Relaxed surfaces of GaNi4Cu7 (P63)

Miller indices refer to the conventional cell with roughly a = 4.4 Å, c = 16.5 Å. A slab's termination, or an adsorbate's site, needn't be the most stable one. Unless it was free, the lattice is the bulk crystal's, which may come from another functional.

A (0001) slab (14 Cu, 2 Ga and 8 Ni atoms, net moment 2.2 μB), relaxed in r2SCAN with the first 12 atoms held:
24
Lattice="4.3431 0 0 -2.1716 3.7613 0 0 0 28.5606" pbc="T T F"
Cu 0.72 1.253 11.157
Cu -1.447 2.511 11.157
Cu 0.727 3.758 11.157
Cu 1.453 0.004 13.239
Cu 3.614 1.256 13.239
Cu 1.448 2.502 13.239
Ni 2.172 1.254 15.33
Cu 0 2.508 15.321
Ga 0 0 15.385
Ni 2.881 0.004 17.371
Ni 0.735 1.264 17.371
Ni 2.899 2.493 17.371
Ga 0 0 7.031
Cu 2.172 1.254 7.077
Ni 0 2.508 7.166
Ni 1.448 0.003 9.12
Ni 3.617 1.253 9.12
Ni 1.45 2.506 9.12
Cu 1.445 0 19.404
Cu -0.722 1.252 19.404
Cu 1.449 2.51 19.404
Cu 0.723 1.253 21.467
Cu -1.448 2.508 21.467
Cu 0.724 3.761 21.467
